Relaxed structures from a DFT study of ZnO adsorbed on Mo(110)

They can include metastable forms and reference structures, such as a clean host or a free molecule. Learned potentials proposed many of the starting structures, and made any amorphous part.

A slab (Mo64OZn), relaxed in rev-vdW-DF2 with the first 32 atoms held:
66
Lattice="10.9074 0 0 -3.6358 10.2836 0 0 0 22.5" pbc="T T F"
Mo 0 0 6
Mo 2.727 0 6
Mo 5.454 0 6
Mo 8.181 0 6
Mo -0.909 2.571 6
Mo 1.818 2.571 6
Mo 4.545 2.571 6
Mo 7.272 2.571 6
Mo -1.818 5.142 6
Mo 0.909 5.142 6
Mo 3.636 5.142 6
Mo 6.363 5.142 6
Mo -2.727 7.713 6
Mo 0 7.713 6
Mo 2.727 7.713 6
Mo 5.454 7.713 6
Mo 0.909 1.285 8.226
Mo 3.636 1.285 8.226
Mo 6.363 1.285 8.226
Mo 9.089 1.285 8.226
Mo 0 3.856 8.226
Mo 2.727 3.856 8.226
Mo 5.454 3.856 8.226
Mo 8.181 3.856 8.226
Mo -0.909 6.427 8.226
Mo 1.818 6.427 8.226
Mo 4.545 6.427 8.226
Mo 7.272 6.427 8.226
Mo -1.818 8.998 8.226
Mo 0.909 8.998 8.226
Mo 3.636 8.998 8.226
Mo 6.363 8.998 8.226
Mo 3.645 5.137 10.448
Mo 2.734 0.004 10.472
Mo 5.448 0.008 10.45
Mo 8.174 0.001 10.461
Mo 10.898 0.002 10.451
Mo -0.906 2.572 10.465
Mo 1.817 2.581 10.456
Mo 4.549 2.578 10.455
Mo 7.277 2.567 10.469
Mo 0.902 5.147 10.473
Mo 6.361 5.14 10.464
Mo 9.076 5.144 10.45
Mo -0.002 7.711 10.481
Mo 2.716 7.722 10.48
Mo 5.451 7.713 10.464
Mo 8.177 7.699 10.461
Mo 0.871 1.318 12.639
Mo 3.678 1.272 12.595
Mo 6.354 1.271 12.61
Mo 9.078 1.292 12.606
Mo -0.009 3.847 12.587
Mo 2.71 3.869 12.604
Mo 5.454 3.862 12.595
Mo 8.174 3.892 12.603
Mo 1.907 6.37 12.627
Mo 4.544 6.428 12.607
Mo 7.308 6.424 12.606
Mo -1.938 9.037 12.578
Mo 3.641 9.005 12.585
Mo 6.329 9.017 12.615
Mo -0.91 6.456 12.685
Mo 0.879 8.998 12.714
O 0.546 7.31 13.828
Zn 2.472 0.201 14.667

A slab (Mo64OZn), relaxed in rev-vdW-DF2 with the first 32 atoms held:
66
Lattice="10.9074 0 0 -3.6358 10.2836 0 0 0 22.5" pbc="T T F"
Mo 0 0 6
Mo 2.727 0 6
Mo 5.454 0 6
Mo 8.181 0 6
Mo -0.909 2.571 6
Mo 1.818 2.571 6
Mo 4.545 2.571 6
Mo 7.272 2.571 6
Mo -1.818 5.142 6
Mo 0.909 5.142 6
Mo 3.636 5.142 6
Mo 6.363 5.142 6
Mo -2.727 7.713 6
Mo 0 7.713 6
Mo 2.727 7.713 6
Mo 5.454 7.713 6
Mo 0.909 1.285 8.226
Mo 3.636 1.285 8.226
Mo 6.363 1.285 8.226
Mo 9.089 1.285 8.226
Mo 0 3.856 8.226
Mo 2.727 3.856 8.226
Mo 5.454 3.856 8.226
Mo 8.181 3.856 8.226
Mo -0.909 6.427 8.226
Mo 1.818 6.427 8.226
Mo 4.545 6.427 8.226
Mo 7.272 6.427 8.226
Mo -1.818 8.998 8.226
Mo 0.909 8.998 8.226
Mo 3.636 8.998 8.226
Mo 6.363 8.998 8.226
Mo 0.919 5.137 10.448
Mo 0.006 0.003 10.471
Mo 2.721 0.008 10.451
Mo 5.447 0.001 10.461
Mo 8.171 0.002 10.45
Mo -0.909 2.581 10.456
Mo 1.823 2.578 10.455
Mo 4.55 2.567 10.469
Mo 7.274 2.572 10.465
Mo 3.634 5.14 10.464
Mo 6.349 5.143 10.45
Mo 9.082 5.147 10.473
Mo -0.011 7.722 10.481
Mo 2.724 7.713 10.464
Mo 5.45 7.698 10.462
Mo 8.178 7.711 10.481
Mo 0.953 1.271 12.596
Mo 3.629 1.271 12.611
Mo 6.352 1.293 12.606
Mo 9.053 1.317 12.639
Mo 8.172 3.846 12.587
Mo -0.017 3.87 12.603
Mo 2.728 3.861 12.595
Mo 5.446 3.892 12.604
Mo -0.819 6.37 12.627
Mo 1.818 6.427 12.607
Mo 4.583 6.424 12.606
Mo 0.915 9.004 12.585
Mo 3.602 9.017 12.615
Mo 6.245 9.037 12.579
Mo 7.271 6.456 12.684
Mo -1.849 8.999 12.714
O -2.182 7.311 13.827
Zn 10.641 0.212 14.667

A slab (Mo64OZn), relaxed in rev-vdW-DF2 with the first 32 atoms held:
66
Lattice="10.9074 0 0 -3.6358 10.2836 0 0 0 22.5" pbc="T T F"
Mo 0 0 6
Mo 2.727 0 6
Mo 5.454 0 6
Mo 8.181 0 6
Mo -0.909 2.571 6
Mo 1.818 2.571 6
Mo 4.545 2.571 6
Mo 7.272 2.571 6
Mo -1.818 5.142 6
Mo 0.909 5.142 6
Mo 3.636 5.142 6
Mo 6.363 5.142 6
Mo -2.727 7.713 6
Mo 0 7.713 6
Mo 2.727 7.713 6
Mo 5.454 7.713 6
Mo 0.909 1.285 8.226
Mo 3.636 1.285 8.226
Mo 6.363 1.285 8.226
Mo 9.089 1.285 8.226
Mo 0 3.856 8.226
Mo 2.727 3.856 8.226
Mo 5.454 3.856 8.226
Mo 8.181 3.856 8.226
Mo -0.909 6.427 8.226
Mo 1.818 6.427 8.226
Mo 4.545 6.427 8.226
Mo 7.272 6.427 8.226
Mo -1.818 8.998 8.226
Mo 0.909 8.998 8.226
Mo 3.636 8.998 8.226
Mo 6.363 8.998 8.226
Mo 1.827 10.279 10.448
Mo 2.719 0.006 10.473
Mo 10.894 0.002 10.45
Mo 1.816 2.569 10.482
Mo 4.533 2.581 10.481
Mo 7.269 2.571 10.464
Mo 9.995 2.557 10.461
Mo 0.916 5.146 10.471
Mo 3.63 5.15 10.451
Mo 6.356 5.143 10.461
Mo 9.08 5.144 10.451
Mo -2.724 7.714 10.465
Mo -0.001 7.723 10.456
Mo 2.731 7.72 10.454
Mo 5.459 7.709 10.469
Mo 4.543 10.282 10.464
Mo 3.724 1.228 12.627
Mo 6.362 1.285 12.607
Mo 9.126 1.282 12.606
Mo -0.121 3.894 12.576
Mo 5.459 3.863 12.586
Mo 8.146 3.875 12.615
Mo 1.859 6.413 12.596
Mo 4.535 6.414 12.61
Mo 7.261 6.434 12.606
Mo -0.946 6.458 12.64
Mo -1.827 8.989 12.587
Mo 0.892 9.011 12.603
Mo 3.636 9.004 12.595
Mo 6.356 9.034 12.604
Mo 0.907 1.315 12.685
Mo 2.698 3.857 12.714
O 2.363 2.169 13.828
Zn 0.655 5.338 14.667

A slab (Mo64OZn), relaxed in rev-vdW-DF2 with the first 32 atoms held:
66
Lattice="10.9074 0 0 -3.6358 10.2836 0 0 0 22.5" pbc="T T F"
Mo 0 0 6
Mo 2.727 0 6
Mo 5.454 0 6
Mo 8.181 0 6
Mo -0.909 2.571 6
Mo 1.818 2.571 6
Mo 4.545 2.571 6
Mo 7.272 2.571 6
Mo -1.818 5.142 6
Mo 0.909 5.142 6
Mo 3.636 5.142 6
Mo 6.363 5.142 6
Mo -2.727 7.713 6
Mo 0 7.713 6
Mo 2.727 7.713 6
Mo 5.454 7.713 6
Mo 0.909 1.285 8.226
Mo 3.636 1.285 8.226
Mo 6.363 1.285 8.226
Mo 9.089 1.285 8.226
Mo 0 3.856 8.226
Mo 2.727 3.856 8.226
Mo 5.454 3.856 8.226
Mo 8.181 3.856 8.226
Mo -0.909 6.427 8.226
Mo 1.818 6.427 8.226
Mo 4.545 6.427 8.226
Mo 7.272 6.427 8.226
Mo -1.818 8.998 8.226
Mo 0.909 8.998 8.226
Mo 3.636 8.998 8.226
Mo 6.363 8.998 8.226
Mo 9.986 2.554 10.434
Mo 0.903 5.133 10.441
Mo 2.742 7.736 10.438
Mo 2.727 0.001 10.457
Mo 5.448 0.005 10.462
Mo 1.782 2.594 10.491
Mo 4.534 2.574 10.46
Mo 7.261 2.574 10.465
Mo -1.786 5.119 10.489
Mo 3.642 5.139 10.465
Mo 6.364 5.142 10.456
Mo -2.72 7.703 10.462
Mo -0.004 7.716 10.465
Mo 5.46 7.71 10.462
Mo -3.629 10.275 10.466
Mo 4.543 10.281 10.467
Mo 0.908 1.262 12.587
Mo 3.648 1.275 12.603
Mo 6.357 1.294 12.601
Mo 9.082 1.276 12.568
Mo 8.158 3.848 12.588
Mo 2.755 3.869 12.606
Mo 5.452 3.858 12.6
Mo -0.904 6.449 12.608
Mo 4.57 6.415 12.611
Mo 7.258 6.435 12.603
Mo 1.83 6.452 12.556
Mo -1.815 8.995 12.597
Mo 0.89 9.014 12.613
Mo 3.637 9.001 12.581
Mo 6.371 8.996 12.602
Mo -0.043 3.799 12.966
O 0.022 3.856 14.761
Zn 1.276 5.468 14.833
